Relaxed surfaces of Mn2Si3 (P-4c2)

Miller indices refer to the conventional cell with roughly a = 5.4 Å, c = 8.6 Å. A slab's termination, or an adsorbate's site, needn't be the most stable one. Unless it was free, the lattice is the bulk crystal's, which may come from another functional.

A (102) slab (32 Mn and 48 Si atoms, net moment 35.8 μB), relaxed in r2SCAN with the first 32 atoms held:
80
Lattice="5.4593 0 0 0 13.7694 0 0 0 27.4476" pbc="T T F"
Si 0.903 5.673 11.43
Si 4.556 12.558 11.43
Mn 2.73 0.095 11.648
Mn 2.73 6.98 11.648
Mn 0 3.634 11.774
Mn 0 10.519 11.774
Mn 0 0.782 12.542
Mn 2.73 4.225 12.542
Mn 0 7.667 12.542
Mn 2.73 11.109 12.542
Si 1.868 2.074 12.55
Si 3.591 8.959 12.55
Si 4.44 5.703 13.052
Si 1.02 12.587 13.052
Si 4.556 2.776 13.655
Si 0.903 9.661 13.655
Si 3.591 0.457 13.792
Si 1.868 7.342 13.792
Si 1.02 4.336 14.102
Si 4.44 11.221 14.102
Si 0.903 1.344 14.756
Si 4.556 8.229 14.756
Mn 2.73 2.65 14.974
Mn 2.73 9.535 14.974
Mn 0 6.19 15.1
Mn 0 13.075 15.1
Mn 0 3.338 15.869
Si 3.591 4.63 15.876
Mn 2.73 6.78 15.869
Mn 0 10.223 15.869
Si 1.868 11.514 15.876
Mn 2.73 13.665 15.869
Si 1.027 3.017 7.698
Si 4.433 9.902 7.698
Si 3.844 6.312 7.834
Si 1.615 13.197 7.834
Mn 5.391 0.949 8.166
Mn 0.068 7.834 8.166
Mn 2.699 4.406 8.418
Mn 2.761 11.291 8.418
Si 4.486 2.986 8.982
Si 0.973 9.871 8.982
Mn 2.545 1.625 9.071
Mn 2.914 8.51 9.071
Mn 0.024 5.087 9.184
Mn 5.436 11.972 9.184
Si 1.867 6.462 9.296
Si 3.593 13.347 9.296
Si 1.65 3.411 10.25
Si 3.81 10.295 10.25
Si 0.836 0.378 10.337
Si 4.623 7.263 10.337
Si 3.625 4.999 10.554
Si 1.834 11.884 10.554
Si 3.924 1.992 11.139
Si 1.535 8.877 11.139
Si 4.444 1.378 16.277
Si 1.015 8.263 16.277
Si 0.92 5.247 16.949
Si 4.54 12.131 16.949
Si 1.931 2.961 17.128
Si 3.528 9.846 17.128
Si 4.529 6.854 17.257
Si 0.93 13.739 17.257
Si 4.57 3.885 18.171
Si 0.889 10.77 18.171
Mn 2.758 5.32 18.345
Mn 2.702 12.205 18.345
Mn 0.184 1.836 18.437
Mn 5.276 8.721 18.437
Si 3.707 0.533 18.491
Si 1.752 7.418 18.491
Mn 5.436 5.94 19.12
Mn 0.023 12.825 19.12
Mn 2.76 2.585 19.311
Mn 2.699 9.47 19.311
Si 1.044 4.019 19.733
Si 4.415 10.903 19.733
Si 1.705 0.471 19.815
Si 3.754 7.355 19.815

A (001) slab (32 Mn and 48 Si atoms, net moment 32.6 μB), relaxed in r2SCAN:
80
Lattice="7.7206 0 0 0 7.7206 0 0 0 31.0586" pbc="T T F"
Mn 0 0 7.152
Mn 5.981 2.047 7.969
Si 0.791 2.091 8.038
Si 6.929 5.63 8.038
Mn 1.74 5.673 7.969
Si 3.74 2.626 8.796
Si 3.98 5.095 8.796
Mn 3.86 0 9.088
Mn 0 3.86 9.161
Si 6.379 0.033 9.336
Si 1.342 7.688 9.336
Si 5.737 3.272 10.063
Si 1.984 4.448 10.063
Mn 1.978 1.998 10.189
Mn 5.742 5.722 10.189
Si 3.922 1.309 11.177
Si 7.712 2.522 11.159
Mn 3.86 3.86 11.204
Si 0.009 5.199 11.159
Si 3.798 6.412 11.177
Mn 0 0 11.261
Si 1.901 0.605 12.296
Mn 5.799 1.959 12.271
Mn 1.922 5.761 12.271
Si 5.819 7.116 12.296
Si 1.994 3.229 12.388
Si 5.727 4.491 12.388
Mn 3.86 0 13.27
Mn 0 3.86 13.276
Si 7.607 1.339 13.537
Si 0.114 6.381 13.537
Si 4.01 2.481 13.609
Si 3.711 5.239 13.609
Mn 1.933 1.926 14.406
Mn 5.787 5.795 14.406
Si 5.522 0.484 14.808
Si 2.199 7.237 14.808
Si 6.085 3.414 14.859
Si 1.636 4.307 14.859
Mn 0 0 15.516
Mn 3.86 3.86 15.543
Si 0.446 2.224 16.199
Si 7.274 5.496 16.199
Si 3.377 1.662 16.25
Si 4.344 6.059 16.25
Mn 5.786 1.927 16.653
Mn 1.934 5.794 16.653
Si 1.379 0.15 17.45
Si 6.342 7.571 17.45
Si 2.521 3.746 17.521
Si 5.199 3.974 17.521
Mn 3.86 0 17.789
Mn 0 3.86 17.783
Si 7.09 1.867 18.671
Si 0.631 5.854 18.671
Mn 1.901 1.938 18.788
Si 4.465 1.959 18.762
Si 3.256 5.761 18.762
Mn 5.82 5.782 18.788
Mn 3.86 3.86 19.798
Mn 0 0 19.854
Si 2.551 0.062 19.882
Si 1.338 3.852 19.899
Si 6.382 3.869 19.899
Si 5.169 7.659 19.882
Mn 5.859 1.882 20.87
Mn 1.862 5.839 20.87
Si 0.588 1.876 20.995
Si 7.133 5.844 20.995
Si 3.828 2.518 21.723
Si 3.893 5.202 21.723
Mn 0 3.86 21.897
Mn 3.86 0 21.97
Si 6.486 0.12 22.262
Si 1.234 7.601 22.262
Si 5.951 3.069 23.02
Si 1.769 4.652 23.02
Mn 1.813 2.12 23.09
Mn 5.908 5.6 23.09
Mn 3.86 3.86 23.907

A (113) slab (40 Mn and 60 Si atoms, net moment 40.2 μB), relaxed in r2SCAN with the first 36 atoms held:
100
Lattice="7.7206 0 0 3.8603 14.3003 0 0 0 25.3849" pbc="T T F"
Mn 1.93 0.236 10.755
Mn 3.86 12.404 11.103
Mn 5.79 10.273 11.451
Mn 3.86 8.048 11.669
Si 9.762 13.655 11.808
Mn 5.79 5.823 11.888
Si 7.721 11.37 11.853
Si 9.539 8.999 11.96
Si 8.32 6.11 12.094
Si 3.26 1.453 12.246
Si 1.277 3.691 12.235
Mn 3.86 3.691 12.235
Si 6.443 3.691 12.235
Si 3.26 5.929 12.225
Si 0.6 1.273 12.377
Si 5.679 12.684 12.511
Mn 5.79 1.56 12.583
Si 3.86 10.313 12.618
Si 5.902 8.027 12.663
Mn 7.721 13.635 12.802
Mn 9.651 11.41 13.02
Mn 7.721 9.278 13.368
Mn 1.93 7.147 13.716
Mn 7.721 4.922 13.934
Si 3.86 8.244 14.117
Si 5.902 10.529 14.072
Mn 1.93 2.696 14.152
Si 5.679 5.873 14.224
Si 4.46 2.984 14.359
Si 2.583 0.565 14.5
Si 5.138 0.565 14.5
Mn 7.721 0.565 14.5
Si 7.121 2.803 14.489
Si 10.981 12.627 14.511
Si 8.32 12.447 14.642
Si 9.539 9.558 14.776
Mn 11.416 13.828 7.104
Mn 5.788 11.976 7.456
Si 7.904 12.974 7.602
Mn 5.792 7.712 7.725
Mn 3.844 9.931 7.677
Si 9.398 10.936 7.74
Si 6.74 5.498 7.804
Si 3.171 7.753 7.883
Si 1.511 5.447 7.997
Si 7.933 8.857 7.984
Si 3.032 3.375 8.075
Si 6.391 1.28 8.247
Mn 3.948 5.595 8.152
Si 1.927 0.044 8.276
Si 8.207 3.196 8.323
Mn 5.703 3.459 8.514
Si 3.752 12.019 8.696
Mn 3.974 1.114 8.759
Si 5.918 9.911 8.757
Mn 9.642 13.34 9.069
Mn 7.745 11.157 9.407
Mn 9.62 8.99 9.602
Mn 7.758 6.87 9.711
Si 5.804 12.302 9.899
Si 2.573 6.854 10.035
Si 5.227 7.049 9.99
Si 7.483 0.223 10.132
Si 7.054 4.697 10.118
Si 3.973 9.829 10.097
Si 2.425 2.414 10.207
Si 4.491 4.632 10.216
Mn 1.92 4.671 10.226
Si 7.801 13.508 10.382
Si 5.163 2.237 10.495
Mn 7.703 2.505 10.504
Si 9.713 11.204 10.577
Si 7.5 8.955 10.711
Si 2.373 4.927 14.249
Si 7.666 7.217 14.721
Mn 5.753 12.72 14.938
Mn 3.882 10.491 15.101
Mn 5.747 8.27 15.392
Mn 3.856 5.961 15.723
Mn 5.801 4.045 16.008
Si 7.427 9.714 16.031
Si 2.034 7.398 16.112
Mn 9.584 13.848 16.344
Si 2.529 3.618 16.37
Si 7.702 5.346 16.376
Mn 1.595 1.364 16.479
Si 6.826 1.595 16.633
Mn 4.328 1.927 16.561
Si 10.275 11.718 16.715
Si 4.205 13.667 16.834
Si 7.22 14.067 16.906
Si 5.36 11.478 16.986
Mn 7.81 11.839 16.967
Si 5.614 6.506 17.121
Si 4.307 9.281 17.082
Mn 7.672 7.565 17.243
Mn 9.605 9.504 17.183
Mn 8.024 3.415 17.732
Si 4.297 4.515 17.803
Mn 2.084 5.619 17.795
